Relaxed structures from a DFT study of the reaction N-AlMeCl* + NH2 → N-AlCl(CH2)* + NH3 (hydrogen abstraction by a radical; following N-H* + AlMe2Cl → N-AlMeCl* + CH4; the grafted Al is bonded to one N and one NH2 of the surface) on AlN(10-10), with one NH2 on each top Al and one H on each top N

They can include metastable forms, forms that only their symmetry keeps from distorting, and reference structures, such as a clean host or a free molecule. Many lattices were held, and may come from another functional. Learned potentials proposed many of the starting structures, and made any amorphous part.

A slab (49 Al, 1 C, 1 Cl, 40 H and 61 N atoms, net moment 1 μB), relaxed in r2SCAN+rVV10 with the first 72 atoms held:
152
Lattice="10.556 0 0 -4.6852 8.7729 0 0 0 30" pbc="T T F"
H 1.182 0.505 6
H 3.92 1.971 6
H 6.657 3.428 6
H -1.161 4.895 6
H 1.577 6.352 6
H 4.315 7.818 6
H 2.739 0.37 6.476
H 5.476 1.83 6.475
H 8.215 3.294 6.476
H 0.396 4.754 6.476
H 3.135 6.218 6.476
H 5.872 7.679 6.476
N 1.778 0.233 6.77
N 4.515 1.695 6.77
N 7.253 3.156 6.77
N -0.566 4.62 6.77
N 2.173 6.081 6.771
N 4.91 7.544 6.77
H 8.093 1.277 7.665
H 0.274 2.738 7.665
H 3.012 4.201 7.665
H 5.75 5.662 7.665
H -2.068 7.125 7.665
H 0.67 8.586 7.665
Al 1.391 0.721 8.49
Al 4.128 2.183 8.49
Al 6.866 3.645 8.49
Al -0.952 5.107 8.49
Al 1.786 6.569 8.49
Al 4.524 8.031 8.49
N 8.298 0.921 8.608
N 0.48 2.384 8.607
N 3.218 3.846 8.607
N 5.956 5.308 8.607
N -1.863 6.77 8.607
N 0.875 8.232 8.607
N 3.023 0.95 9.423
N 5.761 2.412 9.423
N -2.057 3.875 9.423
N 0.681 5.337 9.423
N 3.418 6.799 9.423
N -4.4 8.261 9.423
Al 6.633 0.752 9.457
Al 9.371 2.214 9.457
Al 1.553 3.676 9.457
Al 4.29 5.138 9.457
Al 7.028 6.6 9.457
Al -0.79 8.062 9.457
Al 0.003 0.001 11.213
N 6.924 0.212 11.232
Al 2.741 1.463 11.213
N -0.894 1.674 11.232
Al 5.479 2.925 11.213
N 1.844 3.136 11.232
Al -2.339 4.387 11.213
N 4.581 4.598 11.232
Al 0.398 5.849 11.213
N -3.237 6.06 11.232
Al 3.136 7.311 11.213
N -0.499 7.522 11.232
Al 5.278 0.001 12.131
N 1.648 0.214 12.116
Al 8.016 1.463 12.131
N 4.386 1.676 12.116
Al 0.198 2.925 12.131
N 7.124 3.138 12.116
Al 2.936 4.387 12.131
N -0.694 4.6 12.116
Al 5.673 5.849 12.131
N 2.043 6.062 12.116
Al -2.145 7.311 12.131
N 4.781 7.524 12.116
Al 1.368 0.733 13.902
N 8.294 0.942 13.915
Al 4.109 2.193 13.9
N 0.475 2.408 13.92
Al 6.849 3.659 13.904
N 3.213 3.868 13.919
Al -0.966 5.123 13.909
N 5.951 5.331 13.92
Al 1.765 6.579 13.91
N -1.866 6.791 13.916
Al 4.497 8.04 13.906
N 0.871 8.252 13.919
Al 6.652 0.728 14.813
N 3.018 0.94 14.791
Al 9.381 2.195 14.815
N 5.757 2.403 14.791
Al 1.565 3.662 14.818
N -2.058 3.874 14.798
Al 4.303 5.12 14.819
N 0.677 5.337 14.824
Al -3.511 6.583 14.816
N 3.407 6.791 14.818
Al -0.775 8.034 14.816
N 6.145 8.252 14.793
Al 10.535 0.024 16.561
N 6.931 0.197 16.604
Al 2.727 1.498 16.558
N 9.639 1.667 16.601
Al 5.462 2.952 16.562
N 1.835 3.15 16.603
Al -2.348 4.42 16.572
N 4.577 4.61 16.608
Al 0.425 5.864 16.622
N -3.221 6.079 16.606
Al 3.106 7.295 16.609
N -0.495 7.509 16.609
N 1.643 0.219 17.385
N 4.403 1.643 17.395
N 7.13 3.129 17.386
N -0.683 4.575 17.437
N 4.797 7.498 17.425
Al 7.995 1.465 17.528
Al 0.201 2.883 17.525
Al 2.942 4.373 17.539
Al 5.705 5.814 17.534
Al -2.145 7.337 17.531
Al 0.597 8.765 17.475
N 2.05 6.059 17.571
H 1.468 0.62 18.322
H 4.18 2.072 18.313
H 6.904 3.54 18.311
H -0.819 4.825 18.422
H 4.661 7.781 18.398
N 0.439 2.245 19.227
N 3.221 3.662 19.186
N 6.118 5.236 19.206
N 8.001 1.157 19.326
N -1.945 7.197 19.335
N 0.864 8.207 19.257
Al 1.861 6.563 19.395
H -0.362 1.692 19.525
H 2.505 3.068 19.586
H 6.895 5.723 19.643
H 6.065 0.175 19.74
H -0.073 8.091 19.665
H 8.305 0.35 19.852
H 8.014 1.958 19.948
H 3.833 3.961 19.932
H 5.49 4.929 19.935
H -1.5 6.472 19.884
H -2.584 7.706 19.935
H 0.59 2.926 19.964
H 4.362 7.227 20.26
Cl 0.493 5.326 20.602
C 3.388 6.871 20.608
H 3.6 5.905 21.088
H 3.049 7.546 21.406
N 4.5 4.241 22.043
H 3.581 4.015 22.442
H 4.944 4.815 22.769

A slab (49 Al, 1 C, 1 Cl, 40 H and 61 N atoms, net moment 1 μB), relaxed in r2SCAN+rVV10 with the first 72 atoms held:
152
Lattice="10.556 0 0 -4.6852 8.7729 0 0 0 30" pbc="T T F"
H 1.182 0.505 6
H 3.92 1.971 6
H 6.657 3.428 6
H -1.161 4.895 6
H 1.577 6.352 6
H 4.315 7.818 6
H 2.739 0.37 6.476
H 5.476 1.83 6.475
H 8.215 3.294 6.476
H 0.396 4.754 6.476
H 3.135 6.218 6.476
H 5.872 7.679 6.476
N 1.778 0.233 6.77
N 4.515 1.695 6.77
N 7.253 3.156 6.77
N -0.566 4.62 6.77
N 2.173 6.081 6.771
N 4.91 7.544 6.77
H 8.093 1.277 7.665
H 0.274 2.738 7.665
H 3.012 4.201 7.665
H 5.75 5.662 7.665
H -2.068 7.125 7.665
H 0.67 8.586 7.665
Al 1.391 0.721 8.49
Al 4.128 2.183 8.49
Al 6.866 3.645 8.49
Al -0.952 5.107 8.49
Al 1.786 6.569 8.49
Al 4.524 8.031 8.49
N 8.298 0.921 8.608
N 0.48 2.384 8.607
N 3.218 3.846 8.607
N 5.956 5.308 8.607
N -1.863 6.77 8.607
N 0.875 8.232 8.607
N 3.023 0.95 9.423
N 5.761 2.412 9.423
N -2.057 3.875 9.423
N 0.681 5.337 9.423
N 3.418 6.799 9.423
N -4.4 8.261 9.423
Al 6.633 0.752 9.457
Al 9.371 2.214 9.457
Al 1.553 3.676 9.457
Al 4.29 5.138 9.457
Al 7.028 6.6 9.457
Al -0.79 8.062 9.457
Al 0.003 0.001 11.213
N 6.924 0.212 11.232
Al 2.741 1.463 11.213
N -0.894 1.674 11.232
Al 5.479 2.925 11.213
N 1.844 3.136 11.232
Al -2.339 4.387 11.213
N 4.581 4.598 11.232
Al 0.398 5.849 11.213
N -3.237 6.06 11.232
Al 3.136 7.311 11.213
N -0.499 7.522 11.232
Al 5.278 0.001 12.131
N 1.648 0.214 12.116
Al 8.016 1.463 12.131
N 4.386 1.676 12.116
Al 0.198 2.925 12.131
N 7.124 3.138 12.116
Al 2.936 4.387 12.131
N -0.694 4.6 12.116
Al 5.673 5.849 12.131
N 2.043 6.062 12.116
Al -2.145 7.311 12.131
N 4.781 7.524 12.116
Al 1.368 0.732 13.903
N 8.294 0.942 13.915
Al 4.108 2.194 13.9
N 0.475 2.407 13.92
Al 6.849 3.658 13.904
N 3.213 3.869 13.919
Al -0.966 5.123 13.908
N 5.951 5.33 13.92
Al 1.766 6.579 13.91
N -1.866 6.792 13.916
Al 4.498 8.04 13.907
N 0.871 8.251 13.919
Al 6.653 0.727 14.814
N 3.018 0.94 14.793
Al 9.382 2.194 14.816
N 5.756 2.402 14.791
Al 1.565 3.661 14.818
N -2.057 3.873 14.797
Al 4.304 5.121 14.82
N 0.677 5.336 14.822
Al -3.511 6.583 14.816
N 3.408 6.791 14.819
Al -0.775 8.035 14.815
N 6.144 8.252 14.797
Al 10.533 0.02 16.567
N 6.932 0.196 16.605
Al 2.726 1.498 16.56
N 9.641 1.665 16.602
Al 5.462 2.952 16.562
N 1.836 3.15 16.604
Al -2.347 4.419 16.57
N 4.578 4.609 16.609
Al 0.423 5.865 16.618
N -3.221 6.079 16.605
Al 3.109 7.295 16.611
N -0.495 7.51 16.608
N 1.644 0.218 17.388
N 4.402 1.645 17.4
N 7.132 3.128 17.378
N -0.683 4.575 17.436
N 4.799 7.491 17.436
Al 7.994 1.465 17.528
Al 0.202 2.882 17.526
Al 2.941 4.376 17.537
Al 5.709 5.807 17.539
Al -2.145 7.336 17.53
Al 0.598 8.765 17.475
N 2.046 6.059 17.563
H 1.471 0.619 18.326
H 4.187 2.07 18.321
H 6.911 3.541 18.305
H -0.823 4.826 18.421
H 4.653 7.771 18.411
N 0.439 2.249 19.23
N 3.217 3.702 19.198
N 6.134 5.216 19.204
N 8 1.15 19.322
N -1.943 7.194 19.335
N 0.854 8.202 19.257
Al 1.853 6.558 19.381
H -0.348 1.675 19.526
H 2.504 3.106 19.602
H 6.911 5.693 19.65
H 6.056 0.168 19.743
H -0.087 8.087 19.659
H 8.258 0.302 19.817
H 5.546 4.818 19.925
H -1.499 6.467 19.882
H -2.592 7.691 19.933
H 8.069 1.93 19.965
H 0.58 2.927 19.971
H 3.8 4.046 19.95
H 4.462 6.683 20.33
C 3.419 6.969 20.47
Cl 0.51 5.335 20.625
H 3.272 7.471 21.434
N 4.479 4.319 22.035
H 3.735 5.012 22.053
H 4.091 3.464 22.418
H 5.191 4.636 22.685

A slab (49 Al, 1 C, 1 Cl, 37 H and 60 N atoms, net moment 1 μB), relaxed in r2SCAN+rVV10 with the first 72 atoms held:
148
Lattice="10.556 0 0 -4.6852 8.7729 0 0 0 30" pbc="T T F"
H 1.182 0.505 6
H 3.92 1.971 6
H 6.657 3.428 6
H -1.161 4.895 6
H 1.577 6.352 6
H 4.315 7.818 6
H 2.739 0.37 6.476
H 5.476 1.83 6.475
H 8.215 3.294 6.476
H 0.396 4.754 6.476
H 3.135 6.218 6.476
H 5.872 7.679 6.476
N 1.778 0.233 6.77
N 4.515 1.695 6.77
N 7.253 3.156 6.77
N -0.566 4.62 6.77
N 2.173 6.081 6.771
N 4.91 7.544 6.77
H 8.093 1.277 7.665
H 0.274 2.738 7.665
H 3.012 4.201 7.665
H 5.75 5.662 7.665
H -2.068 7.125 7.665
H 0.67 8.586 7.665
Al 1.391 0.721 8.49
Al 4.128 2.183 8.49
Al 6.866 3.645 8.49
Al -0.952 5.107 8.49
Al 1.786 6.569 8.49
Al 4.524 8.031 8.49
N 8.298 0.921 8.608
N 0.48 2.384 8.607
N 3.218 3.846 8.607
N 5.956 5.308 8.607
N -1.863 6.77 8.607
N 0.875 8.232 8.607
N 3.023 0.95 9.423
N 5.761 2.412 9.423
N -2.057 3.875 9.423
N 0.681 5.337 9.423
N 3.418 6.799 9.423
N -4.4 8.261 9.423
Al 6.633 0.752 9.457
Al 9.371 2.214 9.457
Al 1.553 3.676 9.457
Al 4.29 5.138 9.457
Al 7.028 6.6 9.457
Al -0.79 8.062 9.457
Al 0.003 0.001 11.213
N 6.924 0.212 11.232
Al 2.741 1.463 11.213
N -0.894 1.674 11.232
Al 5.479 2.925 11.213
N 1.844 3.136 11.232
Al -2.339 4.387 11.213
N 4.581 4.598 11.232
Al 0.398 5.849 11.213
N -3.237 6.06 11.232
Al 3.136 7.311 11.213
N -0.499 7.522 11.232
Al 5.278 0.001 12.131
N 1.648 0.214 12.116
Al 8.016 1.463 12.131
N 4.386 1.676 12.116
Al 0.198 2.925 12.131
N 7.124 3.138 12.116
Al 2.936 4.387 12.131
N -0.694 4.6 12.116
Al 5.673 5.849 12.131
N 2.043 6.062 12.116
Al -2.145 7.311 12.131
N 4.781 7.524 12.116
Al 1.372 0.731 13.907
N 8.292 0.944 13.915
Al 4.109 2.194 13.903
N 0.476 2.404 13.918
Al 6.847 3.655 13.907
N 3.213 3.868 13.917
Al -0.97 5.122 13.906
N 5.953 5.328 13.918
Al 1.765 6.579 13.908
N -1.867 6.793 13.916
Al 4.5 8.042 13.904
N 0.871 8.252 13.919
Al 6.65 0.728 14.817
N 3.024 0.944 14.804
Al 9.382 2.194 14.814
N 5.752 2.402 14.807
Al 1.564 3.658 14.811
N -2.061 3.871 14.801
Al 4.307 5.121 14.81
N 0.672 5.331 14.811
Al -3.51 6.581 14.816
N 3.413 6.793 14.807
Al -0.774 8.037 14.819
N 6.146 8.251 14.797
Al 10.53 0.022 16.567
N 6.928 0.213 16.604
Al 2.734 1.481 16.579
N 9.645 1.671 16.598
Al 5.468 2.939 16.583
N 1.849 3.137 16.6
Al -2.341 4.418 16.576
N 4.583 4.595 16.6
Al 0.414 5.876 16.603
N -3.223 6.071 16.604
Al 3.098 7.312 16.594
N -0.506 7.517 16.608
N 1.637 0.211 17.393
N 7.134 3.137 17.408
N -0.674 4.574 17.431
N 4.786 7.494 17.424
Al 8.005 1.464 17.532
N 4.409 1.631 17.46
Al 0.208 2.881 17.526
Al 2.92 4.418 17.454
Al 5.7 5.821 17.522
N 2.04 6.073 17.484
Al -2.148 7.329 17.538
Al 0.625 8.709 17.525
H 1.476 0.607 18.334
H 4.234 1.95 18.418
H 6.903 3.488 18.351
H -0.795 4.835 18.417
H 4.642 7.757 18.405
N 0.498 2.26 19.223
N 6.038 5.262 19.232
N 8.051 1.133 19.313
N 3.009 4.314 19.307
N -1.964 7.153 19.331
N 0.952 8.048 19.254
Al 2.002 6.28 19.421
H -0.249 1.632 19.517
H 6.95 5.594 19.544
H 3.933 4.292 19.729
H 0.045 7.93 19.716
H 8.292 0.27 19.786
H 2.461 3.598 19.774
H 1.483 8.75 19.773
H -1.451 6.473 19.878
H -2.602 7.644 19.946
H 8.134 1.892 19.978
H 0.568 2.945 19.97
H 5.399 5.528 19.971
Cl 0.386 5.297 20.619
C 3.347 6.991 20.675
H 4.187 6.444 21.11
H 3.124 7.849 21.318

A slab (49 Al, 1 C, 1 Cl, 37 H and 60 N atoms, net moment 1 μB), relaxed in r2SCAN+rVV10 with the first 72 atoms held:
148
Lattice="10.556 0 0 -4.6852 8.7729 0 0 0 30" pbc="T T F"
H 1.182 0.505 6
H 3.92 1.971 6
H 6.657 3.428 6
H -1.161 4.895 6
H 1.577 6.352 6
H 4.315 7.818 6
H 2.739 0.37 6.476
H 5.476 1.83 6.475
H 8.215 3.294 6.476
H 0.396 4.754 6.476
H 3.135 6.218 6.476
H 5.872 7.679 6.476
N 1.778 0.233 6.77
N 4.515 1.695 6.77
N 7.253 3.156 6.77
N -0.566 4.62 6.77
N 2.173 6.081 6.771
N 4.91 7.544 6.77
H 8.093 1.277 7.665
H 0.274 2.738 7.665
H 3.012 4.201 7.665
H 5.75 5.662 7.665
H -2.068 7.125 7.665
H 0.67 8.586 7.665
Al 1.391 0.721 8.49
Al 4.128 2.183 8.49
Al 6.866 3.645 8.49
Al -0.952 5.107 8.49
Al 1.786 6.569 8.49
Al 4.524 8.031 8.49
N 8.298 0.921 8.608
N 0.48 2.384 8.607
N 3.218 3.846 8.607
N 5.956 5.308 8.607
N -1.863 6.77 8.607
N 0.875 8.232 8.607
N 3.023 0.95 9.423
N 5.761 2.412 9.423
N -2.057 3.875 9.423
N 0.681 5.337 9.423
N 3.418 6.799 9.423
N -4.4 8.261 9.423
Al 6.633 0.752 9.457
Al 9.371 2.214 9.457
Al 1.553 3.676 9.457
Al 4.29 5.138 9.457
Al 7.028 6.6 9.457
Al -0.79 8.062 9.457
Al 0.003 0.001 11.213
N 6.924 0.212 11.232
Al 2.741 1.463 11.213
N -0.894 1.674 11.232
Al 5.479 2.925 11.213
N 1.844 3.136 11.232
Al -2.339 4.387 11.213
N 4.581 4.598 11.232
Al 0.398 5.849 11.213
N -3.237 6.06 11.232
Al 3.136 7.311 11.213
N -0.499 7.522 11.232
Al 5.278 0.001 12.131
N 1.648 0.214 12.116
Al 8.016 1.463 12.131
N 4.386 1.676 12.116
Al 0.198 2.925 12.131
N 7.124 3.138 12.116
Al 2.936 4.387 12.131
N -0.694 4.6 12.116
Al 5.673 5.849 12.131
N 2.043 6.062 12.116
Al -2.145 7.311 12.131
N 4.781 7.524 12.116
Al 1.368 0.732 13.904
N 8.293 0.942 13.915
Al 4.108 2.194 13.9
N 0.476 2.407 13.921
Al 6.848 3.657 13.904
N 3.213 3.868 13.919
Al -0.966 5.122 13.907
N 5.95 5.329 13.919
Al 1.766 6.579 13.911
N -1.866 6.791 13.914
Al 4.497 8.04 13.907
N 0.871 8.251 13.919
Al 6.652 0.726 14.815
N 3.02 0.941 14.794
Al 9.381 2.194 14.816
N 5.755 2.401 14.792
Al 1.567 3.661 14.82
N -2.057 3.872 14.795
Al 4.302 5.12 14.819
N 0.677 5.336 14.822
Al -3.512 6.582 14.813
N 3.407 6.791 14.82
Al -0.776 8.034 14.816
N 6.144 8.251 14.794
Al 10.533 0.02 16.565
N 6.929 0.193 16.606
Al 2.725 1.497 16.56
N 9.641 1.664 16.601
Al 5.462 2.954 16.562
N 1.84 3.15 16.608
Al -2.347 4.417 16.568
N 4.573 4.609 16.607
Al 0.421 5.864 16.618
N -3.222 6.076 16.598
Al 3.109 7.294 16.614
N -0.499 7.51 16.61
N 1.643 0.217 17.382
N 4.399 1.652 17.407
N 7.134 3.123 17.375
N -0.684 4.572 17.434
N 4.801 7.49 17.437
Al 7.996 1.459 17.531
Al 0.202 2.88 17.529
Al 2.937 4.38 17.545
Al 5.711 5.807 17.53
Al -2.153 7.333 17.531
Al 0.593 8.767 17.474
N 2.041 6.063 17.567
H 1.467 0.617 18.319
H 4.22 2.058 18.341
H 6.919 3.538 18.301
H -0.818 4.825 18.419
H 4.656 7.771 18.412
N 0.451 2.23 19.223
N 3.237 3.721 19.229
N 6.085 5.169 19.19
N 8.001 1.128 19.321
N -1.986 7.186 19.335
N 0.827 8.214 19.261
Al 1.814 6.571 19.381
H -0.324 1.646 19.528
H 2.546 3.059 19.572
H 5.442 4.626 19.748
H -0.115 8.092 19.658
H 6.024 0.176 19.758
H 8.228 0.267 19.81
H 6.759 5.64 19.779
H -1.563 6.452 19.888
H -2.62 7.709 19.928
H 8.1 1.896 19.974
H 0.609 2.896 19.971
H 3.475 4.318 20.013
H 4.429 6.624 20.314
C 3.387 6.896 20.482
Cl 0.46 5.319 20.569
H 3.248 7.313 21.485
